Relaxed structures: Fm-3m Au(110) on Fd-3m Gd2Sn2O7(110)

6 cells of Au(110) on 1 of Gd2Sn2O7(110), with [1-1-1] along [1-10]; the film is strained by +3.6% and +3.6% in the plane and −3.5% along its normal. The learned potential PET-MAD placed the film on the substrate, for up to three pairs of terminations. DFT then relaxed up to 6 Å on each side of the interface, with the rest of the substrate held and the rest of the film rigid, and the same atoms of each slab alone.

The interface (Au48Gd20O70Sn20), relaxed in r2SCAN+rVV10:
158
Lattice="7.375 0 0 0 10.4299 0 0 0 44.8" pbc="T T F"
O 1.717 2.606 7.292
O 5.655 2.608 7.293
Sn 7.374 3.713 7.551
Gd 3.686 3.908 7.599
O 1.496 5.179 7.715
O 5.879 5.178 7.715
O 3.687 5.889 8.949
O 3.686 10.334 9.239
Gd 1.851 1.314 9.32
Gd 5.525 1.315 9.319
Sn 1.758 6.423 9.285
Sn 5.617 6.423 9.285
O 0 7.39 9.252
O 7.374 0.163 9.407
O 3.686 2.787 9.366
O -0.001 2.985 9.395
O 2.146 7.835 10.702
O 5.227 7.836 10.703
O 1.62 5.188 10.876
O 5.757 5.188 10.876
Gd 0 9.181 11.021
Sn 3.687 9.184 10.978
Sn 0.001 3.899 11.163
Gd 3.689 3.805 11.268
O 1.586 2.621 11.438
O 5.789 2.622 11.439
O 2.111 10.4 11.438
O 5.262 10.401 11.438
O 0 0.397 12.958
Sn 1.844 1.304 12.958
Sn 5.531 1.304 12.958
O 3.688 2.21 12.958
O 0 4.818 12.958
O 3.688 5.215 12.958
Gd 1.844 6.519 12.958
Gd 5.531 6.519 12.958
O 0 7.822 12.958
O 3.688 8.22 12.958
O 2.125 0 14.521
O 5.25 0 14.521
O 1.563 2.608 14.521
O 5.812 2.608 14.521
Sn 0 3.911 14.802
Gd 3.688 3.911 14.802
Gd 0 9.126 14.802
Sn 3.688 9.126 14.802
O 1.563 5.215 15.082
O 5.812 5.215 15.082
O 2.125 7.822 15.082
O 5.25 7.822 15.082
O 0 0 16.645
Gd 1.844 1.304 16.645
Gd 5.531 1.304 16.645
O 3.688 2.608 16.645
O 0 3.005 16.645
O 3.688 5.612 16.645
Sn 1.844 6.519 16.645
Sn 5.531 6.519 16.645
O 0 7.425 16.645
O 3.688 10.033 16.645
O 1.563 5.215 18.208
O 5.812 5.215 18.208
O 2.125 7.822 18.208
O 5.25 7.822 18.208
Sn 0 3.911 18.489
Gd 3.688 3.911 18.489
Gd 0 9.126 18.489
Sn 3.688 9.126 18.489
O 2.125 0 18.77
O 5.25 0 18.77
O 1.563 2.608 18.77
O 5.812 2.608 18.77
O 0 0.398 20.295
Sn 1.827 1.276 20.315
Sn 5.549 1.277 20.317
O 3.688 2.186 20.307
O -0.001 4.833 20.339
O 3.689 5.253 20.282
Gd 1.861 6.581 20.324
Gd 5.517 6.58 20.329
O 0.001 7.843 20.364
O 3.692 8.25 20.396
O 1.559 2.609 21.846
O 5.816 2.607 21.854
O 2.111 10.404 21.851
O 5.268 10.408 21.855
Gd 3.689 3.79 21.986
Sn 0 3.915 22.151
Sn 3.692 9.197 22.326
Gd 7.372 9.17 22.307
O 1.645 5.199 22.417
O 5.738 5.202 22.425
O 2.131 7.866 22.576
O 5.252 7.864 22.592
O 7.368 0.165 23.949
Gd 1.864 1.327 23.959
Gd 5.503 1.331 23.979
O 3.68 2.863 23.958
O 0.012 3.034 23.973
Sn 1.774 6.457 23.98
Sn 5.62 6.452 24.003
O 0.01 7.395 24.073
O 3.69 10.324 24.056
O 3.693 6.113 24.471
O 1.545 5.111 25.45
O 5.847 5.108 25.467
Gd 3.68 4.103 25.74
Sn 0.008 3.713 25.855
O 1.742 2.437 26.033
O 5.639 2.496 26.027
Au 2.131 1.089 27.703
Au 2.358 6.441 27.935
Au 4.659 8.068 27.888
Au 6.911 9.967 27.945
Au 4.912 2.637 28.069
Au 0.058 4.775 28.227
Au 2.507 3.76 29.047
Au 4.761 5.485 29.029
Au 2.05 9.043 28.971
Au 4.453 0.119 29.133
Au 7.095 7.37 29.137
Au 7.353 2.118 29.24
Au 2.197 1.143 30.596
Au 4.608 2.854 30.696
Au 1.976 6.403 30.661
Au 4.477 8.053 30.667
Au 6.998 9.932 30.671
Au 6.872 4.728 30.802
Au 2.035 3.763 31.942
Au 4.541 0.268 31.997
Au 7.036 2.046 32.008
Au 4.404 5.511 31.98
Au 6.95 7.34 31.991
Au 2.064 9 31.953
Au 2.068 1.159 33.449
Au 4.526 2.898 33.449
Au 6.984 4.636 33.449
Au 2.068 6.374 33.449
Au 4.526 8.113 33.449
Au 6.984 9.851 33.449
Au 4.526 0.288 34.774
Au 6.984 2.027 34.774
Au 2.068 3.765 34.774
Au 4.526 5.503 34.774
Au 6.984 7.242 34.774
Au 2.068 8.98 34.774
Au 2.066 1.151 36.385
Au 4.524 2.889 36.385
Au 6.982 4.627 36.385
Au 2.066 6.366 36.385
Au 4.524 8.104 36.385
Au 6.982 9.842 36.385
Au 4.525 0.281 37.495
Au 6.983 2.019 37.495
Au 2.067 3.758 37.495
Au 4.525 5.496 37.495
Au 6.983 7.234 37.495
Au 2.067 8.973 37.495

The strained slab of Fm-3m Au(110) alone (Au48), relaxed in r2SCAN+rVV10:
48
Lattice="7.375 0 0 0 10.4299 0 0 0 23.04" pbc="T T F"
Au 2.092 1.135 6.785
Au 4.55 2.873 6.785
Au 7.008 4.612 6.785
Au 2.092 6.35 6.785
Au 4.55 8.088 6.785
Au 7.008 9.827 6.785
Au 4.55 0.266 7.895
Au 7.008 2.004 7.895
Au 2.091 3.743 7.895
Au 4.55 5.481 7.895
Au 7.008 7.219 7.895
Au 2.091 8.958 7.895
Au 2.092 1.136 9.497
Au 4.55 2.875 9.497
Au 7.008 4.613 9.497
Au 2.092 6.351 9.497
Au 4.55 8.09 9.497
Au 7.008 9.828 9.497
Au 4.55 0.268 10.778
Au 7.008 2.006 10.778
Au 2.091 3.745 10.778
Au 4.55 5.483 10.778
Au 7.008 7.221 10.778
Au 2.091 8.96 10.778
Au 2.09 1.137 12.245
Au 4.548 2.876 12.245
Au 7.007 4.614 12.245
Au 2.09 6.352 12.245
Au 4.548 8.091 12.245
Au 7.007 9.829 12.245
Au 4.548 0.266 13.57
Au 7.007 2.005 13.57
Au 2.09 3.743 13.57
Au 4.548 5.481 13.57
Au 7.007 7.22 13.57
Au 2.09 8.958 13.57
Au 2.088 1.129 15.181
Au 4.547 2.867 15.181
Au 7.005 4.605 15.181
Au 2.088 6.344 15.181
Au 4.547 8.082 15.181
Au 7.005 9.82 15.181
Au 4.547 0.259 16.291
Au 7.005 1.997 16.291
Au 2.089 3.736 16.291
Au 4.547 5.474 16.291
Au 7.005 7.212 16.291
Au 2.089 8.951 16.291
